Relaxed surfaces of Fe (Pm-3n)

Miller indices refer to the conventional cell with roughly a = 4.6 Å. A slab's termination, or an adsorbate's site, needn't be the most stable one. Unless it was free, the lattice is the bulk crystal's, which may come from another functional.

A (211) slab (Fe48, net moment 134.3 μB), relaxed in r2SCAN:
48
Lattice="6.477 0 0 0 7.9327 0 0 0 24.4237" pbc="T T F"
Fe 2.206 3.631 7.216
Fe 4.271 7.597 7.216
Fe 1.79 0.483 7.499
Fe 4.687 4.449 7.499
Fe 6.39 2.586 7.587
Fe 0.087 6.553 7.587
Fe 3.863 2.076 8.112
Fe 2.614 6.043 8.112
Fe 5.636 0.725 8.969
Fe 0.841 4.691 8.969
Fe 1.578 1.961 9.343
Fe 4.899 5.927 9.343
Fe 3.259 0.023 9.478
Fe 3.218 3.989 9.478
Fe 5.666 3.327 9.856
Fe 0.811 7.294 9.856
Fe 4.045 2.01 10.829
Fe 2.432 5.976 10.829
Fe 6.47 1.318 11.278
Fe 1.592 3.299 11.264
Fe 0.008 5.284 11.278
Fe 4.885 7.265 11.264
Fe 2.415 0.683 11.757
Fe 4.062 4.649 11.757
Fe 5.653 3.284 12.667
Fe 0.824 7.25 12.667
Fe 3.231 2.649 13.146
Fe 3.246 6.615 13.146
Fe 4.831 0.668 13.16
Fe 1.646 4.634 13.16
Fe 0.806 1.957 13.594
Fe 5.671 5.923 13.594
Fe 2.428 0.639 14.567
Fe 4.049 4.605 14.567
Fe 0.021 3.943 14.946
Fe 6.456 7.91 14.946
Fe 4.817 2.006 15.08
Fe 1.66 5.972 15.08
Fe 2.398 3.241 15.454
Fe 4.079 7.208 15.454
Fe 0.624 1.89 16.312
Fe 5.853 5.856 16.312
Fe 3.151 1.38 16.836
Fe 3.326 5.346 16.836
Fe 5.028 3.483 16.925
Fe 1.449 7.45 16.925
Fe 5.445 0.336 17.208
Fe 1.032 4.302 17.208

A (210) slab (Fe40, net moment 111.5 μB), relaxed in r2SCAN with the first 16 atoms held:
40
Lattice="4.58 0 0 0 10.2411 0 0 0 23.869" pbc="T T F"
Fe 2.29 1.536 10.142
Fe 1.145 4.096 10.142
Fe 3.435 4.096 10.142
Fe 2.29 6.657 10.142
Fe 2.29 9.217 10.142
Fe 0 8.193 10.654
Fe 0 2.048 11.166
Fe 0 6.145 11.678
Fe 1.145 0 12.191
Fe 3.435 0 12.191
Fe 2.29 2.56 12.191
Fe 2.29 5.121 12.191
Fe 2.29 7.681 12.191
Fe 0 4.096 12.703
Fe 0 8.193 13.215
Fe 0 2.048 13.727
Fe 0 0.148 7.19
Fe 0 4.31 7.652
Fe 2.29 2.999 8.037
Fe 2.29 0.357 8.076
Fe 2.29 5.478 8.091
Fe 1.13 8.246 8.229
Fe 3.45 8.246 8.229
Fe 0 2.172 8.672
Fe 0 6.171 9.112
Fe 0 0.043 9.647
Fe 2.29 0.999 14.18
Fe 1.145 6.119 14.218
Fe 3.435 6.119 14.218
Fe 2.29 3.623 14.256
Fe 2.29 8.659 14.354
Fe 0 10.237 14.859
Fe 0 4.095 15.263
Fe 0 8.026 15.657
Fe 1.156 2.068 16.084
Fe 3.424 2.068 16.084
Fe 2.29 4.694 16.339
Fe 2.29 7.108 16.318
Fe 2.29 9.956 16.291
Fe 0 5.935 16.746

A (110) slab (Fe32, net moment 88.8 μB), relaxed in r2SCAN with the first 12 atoms held:
32
Lattice="4.58 0 0 0 6.477 0 0 0 26.2845" pbc="T T F"
Fe 2.29 4.048 11.118
Fe 0 5.667 11.118
Fe 1.145 1.619 11.928
Fe 3.435 1.619 11.928
Fe 0 4.048 12.737
Fe 2.29 5.667 12.737
Fe 0 0 13.547
Fe 2.29 3.239 13.547
Fe 2.29 0.81 14.357
Fe 0 2.429 14.357
Fe 1.145 4.858 15.166
Fe 3.435 4.858 15.166
Fe 0 0.082 7.178
Fe 2.29 3.157 7.178
Fe 2.29 0.633 7.88
Fe 0 2.605 7.88
Fe 1.145 4.858 8.772
Fe 3.435 4.858 8.772
Fe 0 0.855 9.476
Fe 2.29 2.384 9.476
Fe 2.29 0.006 10.335
Fe 0 3.233 10.335
Fe 0 0.755 15.959
Fe 2.29 2.484 15.959
Fe 0 3.265 16.757
Fe 2.29 6.45 16.757
Fe 2.29 4.054 17.755
Fe 0 5.661 17.755
Fe 1.145 1.619 18.198
Fe 3.435 1.619 18.198
Fe 0 3.751 19.129
Fe 2.29 5.965 19.129

A (100) slab (Fe24, net moment 66.2 μB), relaxed in r2SCAN with the first 8 atoms held:
24
Lattice="4.58 0 0 0 4.58 0 0 0 26.7349" pbc="T T F"
Fe 0 0 11.65
Fe 2.29 1.145 11.65
Fe 2.29 3.435 11.65
Fe 0 2.29 12.795
Fe 1.145 0 13.94
Fe 3.435 0 13.94
Fe 2.29 2.29 13.94
Fe 0 2.29 15.085
Fe 0 0 7.01
Fe 2.29 1.127 7.286
Fe 2.29 3.453 7.286
Fe 0 2.29 8.071
Fe 1.139 0 9.38
Fe 3.44 0 9.38
Fe 2.29 2.29 9.42
Fe 0 2.29 10.469
Fe 0 0 16.172
Fe 2.29 1.149 16.241
Fe 2.29 3.43 16.241
Fe 0 2.29 17.424
Fe 1.141 0 18.387
Fe 3.439 0 18.387
Fe 2.29 2.29 18.62
Fe 0 2.29 19.681

A (311) slab (Fe64, net moment 178.9 μB), relaxed in r2SCAN with the first 21 atoms held:
64
Lattice="6.477 0 0 3.2385 10.741 0 0 0 25.1873" pbc="T T F"
Fe 6.477 5.859 10.868
Fe 2.429 5.126 11.213
Fe 8.096 7.812 11.213
Fe 8.906 10.497 11.213
Fe 6.477 9.765 11.558
Fe 1.619 0.976 11.903
Fe 7.287 3.662 11.903
Fe 4.048 9.032 11.903
Fe 3.239 2.929 12.248
Fe 5.667 2.197 12.594
Fe 4.858 4.882 12.594
Fe 5.667 7.567 12.594
Fe 3.239 6.835 12.939
Fe 4.048 0.732 13.284
Fe 7.287 6.103 13.284
Fe 8.096 8.788 13.284
Fe 0 0 13.629
Fe 1.619 1.953 13.975
Fe 2.429 4.638 13.975
Fe 5.667 10.009 13.975
Fe 6.477 3.906 14.32
Fe 8.726 8.933 7.324
Fe 6.418 7.802 7.505
Fe 4.709 9.628 7.71
Fe 1.062 1.993 7.947
Fe 3.899 7.187 7.911
Fe 3.347 0.918 8.157
Fe 5.067 2.824 8.336
Fe 5.861 0.344 8.575
Fe 5.547 5.671 8.605
Fe 3.195 4.787 8.679
Fe 8.079 6.747 9.024
Fe 7.329 9.585 9.211
Fe 7.213 4.176 9.271
Fe 3.223 8.804 9.556
Fe 5.674 8.067 9.841
Fe 4.911 10.738 9.782
Fe 2.452 2.738 9.877
Fe 6.508 1.967 10.231
Fe 4.831 3.921 10.442
Fe 4.072 1.243 10.518
Fe 4.023 6.592 10.515
Fe 4.026 3.171 14.662
Fe 4.809 5.856 14.745
Fe 4.074 8.527 14.669
Fe 6.504 7.808 14.955
Fe 2.443 7.051 15.288
Fe 5.675 1.701 15.355
Fe 8.151 9.764 15.414
Fe 3.233 0.959 15.638
Fe 0.851 0.182 15.991
Fe 7.204 5.602 15.954
Fe 1.603 2.97 16.135
Fe 3.171 5.007 16.5
Fe 5.538 4.08 16.584
Fe 5.873 9.429 16.633
Fe 5.095 6.927 16.848
Fe 3.361 8.829 17.034
Fe 7.555 7.745 17.246
Fe 3.851 2.615 17.312
Fe 4.71 0.148 17.48
Fe 6.358 1.988 17.739
Fe 2.213 0.883 17.882
Fe 7.642 4.288 17.961

A (320) slab (Fe72, net moment 200.3 μB), relaxed in r2SCAN with the first 26 atoms held:
72
Lattice="4.58 0 0 0 16.5133 0 0 0 25.2547" pbc="T T F"
Fe 2.29 4.446 10.563
Fe 2.29 1.905 10.881
Fe 2.29 15.878 11.198
Fe 0 0.953 11.516
Fe 0 5.081 11.516
Fe 0 9.209 11.516
Fe 1.145 13.338 11.516
Fe 3.435 13.338 11.516
Fe 2.29 10.797 11.833
Fe 2.29 8.257 12.151
Fe 2.29 5.716 12.469
Fe 1.145 3.176 12.786
Fe 3.435 3.176 12.786
Fe 0 7.304 12.786
Fe 0 11.432 12.786
Fe 0 15.561 12.786
Fe 2.29 0.635 13.104
Fe 2.29 14.608 13.421
Fe 2.29 12.067 13.739
Fe 0 1.27 14.056
Fe 0 5.399 14.056
Fe 1.145 9.527 14.056
Fe 3.435 9.527 14.056
Fe 0 13.655 14.056
Fe 2.29 6.986 14.374
Fe 2.29 4.446 14.692
Fe 2.29 16.391 7.234
Fe 2.29 13.108 7.401
Fe 0 6.865 7.748
Fe 0 2.556 7.809
Fe 0 15.281 7.809
Fe 1.152 10.828 7.925
Fe 3.428 10.828 7.925
Fe 2.29 8.077 8.033
Fe 2.29 5.604 8.297
Fe 2.29 2.969 8.628
Fe 0 13.08 8.825
Fe 0 4.851 8.998
Fe 0 8.899 8.979
Fe 1.132 0.67 9.133
Fe 3.448 0.67 9.133
Fe 2.29 14.703 9.08
Fe 2.29 12.134 9.655
Fe 2.29 9.48 9.911
Fe 1.147 6.978 10.236
Fe 3.433 6.978 10.236
Fe 0 2.899 10.256
Fe 0 11.172 10.264
Fe 0 15.209 10.272
Fe 2.29 1.911 15.07
Fe 0 3.456 15.321
Fe 0 7.642 15.311
Fe 0 11.695 15.306
Fe 1.148 15.89 15.341
Fe 3.432 15.89 15.341
Fe 2.29 13.392 15.656
Fe 2.29 10.743 15.91
Fe 2.29 8.184 16.44
Fe 1.137 5.701 16.462
Fe 3.443 5.701 16.462
Fe 0 1.486 16.57
Fe 0 13.973 16.588
Fe 0 9.779 16.75
Fe 2.29 3.369 16.96
Fe 2.29 0.733 17.305
Fe 2.29 14.78 17.545
Fe 1.152 12.056 17.638
Fe 3.428 12.056 17.638
Fe 0 7.612 17.735
Fe 0 3.728 17.761
Fe 0 15.991 17.835
Fe 2.29 9.793 18.139

A (320) slab (Fe72, net moment 199.8 μB), relaxed in r2SCAN with the first 29 atoms held:
72
Lattice="4.58 0 0 0 16.5133 0 0 0 25.5723" pbc="T T F"
Fe 0 2.858 10.881
Fe 1.145 6.986 10.881
Fe 3.435 6.986 10.881
Fe 0 11.115 10.881
Fe 0 15.243 10.881
Fe 2.29 4.446 11.198
Fe 2.29 1.905 11.516
Fe 2.29 15.878 11.833
Fe 0 0.953 12.151
Fe 0 5.081 12.151
Fe 0 9.209 12.151
Fe 1.145 13.338 12.151
Fe 3.435 13.338 12.151
Fe 2.29 10.797 12.469
Fe 2.29 8.257 12.786
Fe 2.29 5.716 13.104
Fe 1.145 3.176 13.421
Fe 3.435 3.176 13.421
Fe 0 7.304 13.421
Fe 0 11.432 13.421
Fe 0 15.561 13.421
Fe 2.29 0.635 13.739
Fe 2.29 14.608 14.056
Fe 2.29 12.067 14.374
Fe 0 1.27 14.692
Fe 0 5.399 14.692
Fe 1.145 9.527 14.692
Fe 3.435 9.527 14.692
Fe 0 13.655 14.692
Fe 0 0.579 7.234
Fe 0 12.842 7.17
Fe 2.29 1.635 7.446
Fe 2.29 15.733 7.628
Fe 2.29 13.146 8.035
Fe 0 2.735 8.36
Fe 0 6.861 8.375
Fe 0 15.049 8.398
Fe 1.133 10.868 8.503
Fe 3.447 10.868 8.503
Fe 2.29 8.068 8.656
Fe 2.29 5.604 8.92
Fe 2.29 3.044 9.324
Fe 1.144 0.641 9.612
Fe 3.436 0.641 9.612
Fe 0 8.896 9.589
Fe 0 13.058 9.611
Fe 0 4.895 9.692
Fe 2.29 14.634 9.865
Fe 2.29 12.094 10.319
Fe 2.29 9.483 10.524
Fe 2.29 7.055 15.033
Fe 2.29 4.424 15.268
Fe 2.29 1.879 15.763
Fe 0 11.677 15.945
Fe 1.146 15.857 15.939
Fe 3.434 15.857 15.939
Fe 0 7.684 15.997
Fe 0 3.504 16.062
Fe 2.29 13.36 16.28
Fe 2.29 10.696 16.583
Fe 1.156 5.728 17.022
Fe 3.424 5.728 17.022
Fe 2.29 8.317 17.05
Fe 0 1.411 17.134
Fe 0 13.993 17.203
Fe 0 9.725 17.327
Fe 2.29 3.416 17.517
Fe 2.29 0.566 17.896
Fe 1.146 12.096 18.225
Fe 3.434 12.096 18.225
Fe 2.29 14.672 18.219
Fe 0 15.985 18.468

A (310) slab (Fe64, net moment 177.2 μB), relaxed in r2SCAN with the first 24 atoms held:
64
Lattice="4.58 0 0 0 14.4831 0 0 0 25.3644" pbc="T T F"
Fe 0 1.448 10.691
Fe 2.29 8.69 10.691
Fe 0 7.604 11.053
Fe 2.29 11.224 11.053
Fe 1.145 13.759 11.415
Fe 3.435 13.759 11.415
Fe 2.29 1.81 11.777
Fe 0 5.431 11.777
Fe 2.29 4.345 12.139
Fe 0 11.586 12.139
Fe 0 3.259 12.501
Fe 2.29 6.879 12.501
Fe 1.145 9.414 12.863
Fe 3.435 9.414 12.863
Fe 0 1.086 13.225
Fe 2.29 11.949 13.225
Fe 2.29 0 13.587
Fe 0 7.242 13.587
Fe 2.29 2.535 13.949
Fe 0 13.397 13.949
Fe 1.145 5.069 14.312
Fe 3.435 5.069 14.312
Fe 2.29 7.604 14.674
Fe 0 11.224 14.674
Fe 1.136 12.33 7.348
Fe 3.444 12.33 7.348
Fe 2.29 0.162 7.401
Fe 0 4.196 7.515
Fe 0 10.131 7.746
Fe 2.29 2.967 7.763
Fe 2.29 5.361 8.076
Fe 0 1.975 8.293
Fe 1.135 7.987 8.66
Fe 3.445 7.987 8.66
Fe 2.29 10.415 8.767
Fe 0 14.181 8.831
Fe 0 5.814 9.233
Fe 2.29 13.06 9.326
Fe 2.29 1.163 9.503
Fe 0 11.984 9.653
Fe 1.145 3.65 9.982
Fe 3.435 3.65 9.982
Fe 2.29 6.14 10.284
Fe 0 9.782 10.309
Fe 0 2.882 14.97
Fe 2.29 10.143 14.956
Fe 0 9.031 15.376
Fe 2.29 12.702 15.437
Fe 1.148 0.72 15.746
Fe 3.432 0.72 15.746
Fe 0 6.819 16.035
Fe 2.29 3.271 16.157
Fe 0 13.019 16.487
Fe 2.29 5.878 16.602
Fe 0 4.625 16.757
Fe 2.29 8.51 16.862
Fe 1.134 10.837 17.034
Fe 3.446 10.837 17.034
Fe 0 2.403 17.405
Fe 2.29 13.521 17.631
Fe 0 8.594 17.793
Fe 2.29 1.439 17.965
Fe 0 0.173 18.185
Fe 2.29 3.988 18.287
